Relaxed structures: P4mm PbTiO3(100) on P63mc MgTe(11-20)

4 cells of PbTiO3(100) on 1 of MgTe(11-20), with [010] along [0001]; the film is strained by −4.5% and −4.6% in the plane and +4.0% along its normal. The learned potential PET-MAD placed the film on the substrate, for up to three pairs of terminations. DFT then relaxed up to 6 Å on each side of the interface, with the rest of the substrate held and the rest of the film rigid, and the same atoms of each slab alone.

The strained slab of P4mm PbTiO3(100) alone (60 O, 20 Pb and 20 Ti atoms), relaxed in r2SCAN+rVV10:
100
Lattice="7.4361 0 0 0 7.8884 0 0 0 32" pbc="T T F"
O 3.721 3.864 6.835
O 0.003 7.825 6.819
O 0.003 3.85 6.869
O 3.721 7.81 6.869
O 1.854 5.872 7.138
O 5.59 5.871 7.139
Ti 1.854 0.098 7.161
Ti 5.588 0.098 7.161
O 1.87 1.922 7.156
O 5.572 1.922 7.156
Ti 1.867 4.059 7.16
Ti 5.576 4.058 7.16
Pb 0.004 2.111 8.891
Pb 3.721 2.093 8.89
Pb 3.72 6.056 8.938
O 1.887 3.918 9.027
O 5.555 3.918 9.027
Pb 0.003 6.033 8.951
O 1.833 7.844 9.03
O 5.609 7.843 9.03
O 0.003 3.934 11.047
O 3.721 7.869 11.043
Ti 1.852 0.134 11.088
Ti 5.59 0.134 11.087
O 1.744 1.918 11.068
O 5.699 1.918 11.068
O 3.721 3.691 11.064
Ti 1.872 4.07 11.089
Ti 5.57 4.07 11.089
O 1.98 5.858 11.064
O 5.463 5.858 11.064
O 0.003 7.63 11.064
Pb 0.002 2.227 13.076
Pb 3.72 2.227 13.076
O 1.862 3.84 13.074
O 5.58 3.84 13.074
Pb 0.002 6.171 13.076
Pb 3.72 6.171 13.076
O 1.862 7.784 13.074
O 5.58 7.784 13.074
Ti 1.862 0.131 15.101
Ti 5.58 0.131 15.101
O 1.863 1.897 15.101
O 5.581 1.897 15.101
O 0.004 3.766 15.098
O 3.722 3.766 15.098
Ti 1.862 4.075 15.101
Ti 5.58 4.075 15.101
O 1.863 5.842 15.101
O 5.581 5.842 15.101
O 0.004 7.71 15.098
O 3.722 7.71 15.098
Pb 0.002 2.227 17.129
Pb 3.72 2.227 17.129
O 1.862 3.84 17.126
O 5.58 3.84 17.126
Pb 0.002 6.171 17.129
Pb 3.72 6.171 17.129
O 1.862 7.784 17.126
O 5.58 7.784 17.126
Ti 1.862 0.131 19.153
Ti 5.58 0.131 19.153
O 1.863 1.897 19.154
O 5.581 1.897 19.154
O 0.004 3.766 19.15
O 3.722 3.766 19.15
Ti 1.862 4.075 19.153
Ti 5.58 4.075 19.153
O 1.863 5.842 19.154
O 5.581 5.842 19.154
O 0.004 7.71 19.15
O 3.722 7.71 19.15
Pb 0.005 2.218 21.144
Pb 3.723 2.218 21.144
Pb 0.005 6.162 21.144
Pb 3.723 6.162 21.144
O 1.859 3.841 21.157
O 5.577 3.841 21.157
O 1.859 7.786 21.157
O 5.577 7.786 21.157
Ti 1.862 0.133 23.229
Ti 5.58 0.133 23.229
O 1.859 1.913 23.223
O 5.577 1.913 23.223
O 0.002 3.739 23.197
O 3.72 3.739 23.197
Ti 1.862 4.077 23.229
Ti 5.58 4.077 23.229
O 1.859 5.857 23.223
O 5.577 5.857 23.223
O 0.002 7.683 23.197
O 3.72 7.683 23.197
O 1.861 3.828 25.138
O 5.579 3.828 25.138
O 1.861 7.772 25.138
O 5.579 7.772 25.138
Pb 0.007 2.371 25.165
Pb 3.725 2.371 25.165
Pb 0.007 6.315 25.165
Pb 3.725 6.315 25.165

The interface (16 Mg, 60 O, 20 Pb, 16 Te and 20 Ti atoms), relaxed in r2SCAN+rVV10:
132
Lattice="7.4361 0 0 0 7.8884 0 0 0 50.4" pbc="T T F"
Te 4.574 1.471 6.718
Te 0.86 6.427 6.721
Mg 7.114 0.871 7.439
Mg 3.399 7.025 7.441
Mg 3.771 2.609 9.104
Mg 0.056 5.284 9.101
Te 0.951 2.617 9.175
Te 4.671 5.275 9.172
Mg 0.02 1.315 11.451
Te 4.665 1.315 11.451
Te 0.947 6.574 11.451
Mg 3.738 6.574 11.451
Te 0.947 2.63 13.728
Mg 3.738 2.63 13.728
Mg 0.02 5.259 13.728
Te 4.665 5.259 13.728
Mg 0.02 1.315 16.006
Te 4.665 1.315 16.006
Te 0.947 6.574 16.006
Mg 3.738 6.574 16.006
Te 0.981 2.689 18.21
Te 4.705 5.232 18.212
Mg 3.769 2.614 18.302
Mg 0.06 5.325 18.382
Mg 0.037 1.327 20.413
Mg 3.725 6.548 20.428
Te 4.7 1.245 20.558
Te 0.957 6.614 20.759
Te 1.004 2.775 22.541
Te 4.751 5.194 22.554
Mg 3.778 2.59 22.812
Mg 7.417 5.399 23.166
O 3.881 1.903 24.682
Pb 1.796 0.565 24.814
Pb 5.42 0.201 25.172
O 0.124 5.773 25.171
O 7.306 1.68 25.428
Pb 5.508 3.898 25.485
Pb 2.018 4.089 25.475
O 3.727 5.722 25.533
O 1.949 1.515 27.039
Ti 0.037 5.966 27.082
O 4.079 7.834 27.228
Ti 0.046 1.933 27.269
O 5.569 2.054 27.295
O 3.536 3.748 27.328
O 0.288 3.784 27.256
Ti 3.773 6.011 27.297
O 7.212 7.723 27.334
O 5.653 5.473 27.359
O 1.875 5.924 27.461
Ti 3.724 1.923 27.578
O 0.082 1.734 29.348
Pb 1.843 4.145 29.34
Pb 1.789 0.004 29.43
O 3.67 1.786 29.382
Pb 5.643 4.113 29.377
O 3.798 5.748 29.41
O 7.432 5.777 29.435
Pb 5.701 7.875 29.386
O 1.889 1.685 31.411
O 5.606 1.685 31.411
Ti 0.029 1.995 31.414
Ti 3.747 1.995 31.414
O 0.029 3.761 31.415
O 3.748 3.761 31.415
O 1.889 5.629 31.411
O 5.606 5.629 31.411
Ti 0.029 5.939 31.414
Ti 3.747 5.939 31.414
O 0.029 7.705 31.415
O 3.748 7.705 31.415
Pb 1.887 0.146 33.442
Pb 5.605 0.146 33.442
O 0.029 1.759 33.44
O 3.747 1.759 33.44
Pb 1.887 4.09 33.442
Pb 5.605 4.09 33.442
O 0.029 5.703 33.44
O 3.747 5.703 33.44
O 1.889 1.685 35.464
O 5.606 1.685 35.464
Ti 0.029 1.995 35.467
Ti 3.747 1.995 35.467
O 0.029 3.761 35.468
O 3.748 3.761 35.468
O 1.889 5.629 35.464
O 5.606 5.629 35.464
Ti 0.029 5.939 35.467
Ti 3.747 5.939 35.467
O 0.029 7.705 35.468
O 3.748 7.705 35.468
Pb 1.887 0.146 37.495
Pb 5.605 0.146 37.495
O 0.029 1.759 37.493
O 3.747 1.759 37.493
Pb 1.887 4.09 37.495
Pb 5.605 4.09 37.495
O 0.029 5.703 37.493
O 3.747 5.703 37.493
O 1.889 1.714 39.501
O 5.607 1.714 39.501
Ti 0.028 1.991 39.474
Ti 3.746 1.991 39.474
O 0.029 3.775 39.498
O 3.747 3.775 39.498
O 1.889 5.658 39.501
O 5.607 5.658 39.501
Ti 0.028 5.935 39.474
Ti 3.746 5.935 39.474
O 0.029 7.72 39.498
O 3.747 7.72 39.498
O 0.028 1.814 41.527
O 3.746 1.814 41.527
O 0.028 5.758 41.527
O 3.746 5.758 41.527
Pb 1.886 0.046 41.628
Pb 5.604 0.046 41.628
Pb 1.886 3.99 41.628
Pb 5.604 3.99 41.628
Ti 0.027 1.977 43.396
Ti 3.745 1.977 43.396
O 0.03 3.786 43.428
O 3.748 3.786 43.428
Ti 0.027 5.921 43.396
Ti 3.745 5.921 43.396
O 0.03 7.73 43.428
O 3.748 7.73 43.428
O 1.889 1.779 43.704
O 5.607 1.779 43.704
O 1.889 5.723 43.704
O 5.607 5.723 43.704

The strained slab of P4mm PbTiO3(100) alone (60 O, 20 Pb and 20 Ti atoms), relaxed in r2SCAN+rVV10:
100
Lattice="7.4361 0 0 0 7.8884 0 0 0 32" pbc="T T F"
Pb 5.396 0.059 6.837
Pb 1.745 0.195 6.827
Pb 1.678 4.003 6.838
Pb 5.463 4.139 6.827
O 3.596 1.619 6.915
O 0.261 1.996 6.901
O 7.314 5.563 6.915
O 3.978 5.94 6.901
O 5.584 2.187 8.718
O 3.329 3.792 8.668
O 1.866 6.131 8.718
O 7.047 7.736 8.668
Ti 0.016 2.006 8.782
Ti 3.681 1.978 8.783
Ti 7.399 5.922 8.782
Ti 3.734 5.951 8.782
O 1.859 1.325 8.876
O 0.437 3.802 8.859
O 5.577 5.269 8.877
O 4.155 7.747 8.86
O 3.73 1.809 10.843
O 0.012 5.753 10.843
Pb 1.869 0.077 10.905
Pb 5.595 0.09 10.891
O 0.019 1.775 10.852
Pb 1.877 4.034 10.891
Pb 5.587 4.022 10.905
O 3.738 5.719 10.852
O 1.878 1.692 12.88
O 5.596 1.692 12.88
Ti 0.019 2.002 12.883
Ti 3.737 2.002 12.883
O 0.019 3.768 12.883
O 3.737 3.768 12.883
O 1.878 5.637 12.88
O 5.596 5.637 12.88
Ti 0.019 5.946 12.883
Ti 3.737 5.946 12.883
O 0.019 7.713 12.883
O 3.737 7.713 12.883
Pb 1.876 0.153 14.911
Pb 5.595 0.153 14.911
O 0.019 1.766 14.908
O 3.737 1.766 14.908
Pb 1.876 4.098 14.911
Pb 5.595 4.098 14.911
O 0.019 5.711 14.908
O 3.737 5.711 14.908
O 1.878 1.692 16.932
O 5.596 1.692 16.932
Ti 0.019 2.002 16.935
Ti 3.737 2.002 16.935
O 0.019 3.768 16.936
O 3.737 3.768 16.936
O 1.878 5.637 16.932
O 5.596 5.637 16.932
Ti 0.019 5.946 16.935
Ti 3.737 5.946 16.935
O 0.019 7.713 16.936
O 3.737 7.713 16.936
Pb 1.876 0.153 18.963
Pb 5.595 0.153 18.963
O 0.019 1.766 18.961
O 3.737 1.766 18.961
Pb 1.876 4.098 18.963
Pb 5.595 4.098 18.963
O 0.019 5.711 18.961
O 3.737 5.711 18.961
Ti 0.018 1.998 20.943
Ti 3.736 1.998 20.943
Ti 0.018 5.943 20.943
Ti 3.736 5.943 20.943
O 1.879 1.721 20.969
O 5.597 1.721 20.969
O 0.019 3.783 20.966
O 3.737 3.783 20.966
O 1.879 5.666 20.969
O 5.597 5.666 20.969
O 0.019 7.727 20.966
O 3.737 7.727 20.966
O 0.018 1.821 22.995
O 3.736 1.821 22.995
O 0.018 5.766 22.995
O 3.736 5.766 22.995
Pb 1.876 0.053 23.096
Pb 5.594 0.053 23.096
Pb 1.876 3.997 23.096
Pb 5.594 3.997 23.096
Ti 0.017 1.984 24.864
Ti 3.735 1.984 24.864
O 0.02 3.793 24.896
O 3.738 3.793 24.896
Ti 0.017 5.929 24.864
Ti 3.735 5.929 24.864
O 0.02 7.737 24.896
O 3.738 7.737 24.896
O 1.879 1.786 25.172
O 5.597 1.786 25.172
O 1.879 5.73 25.172
O 5.597 5.73 25.172
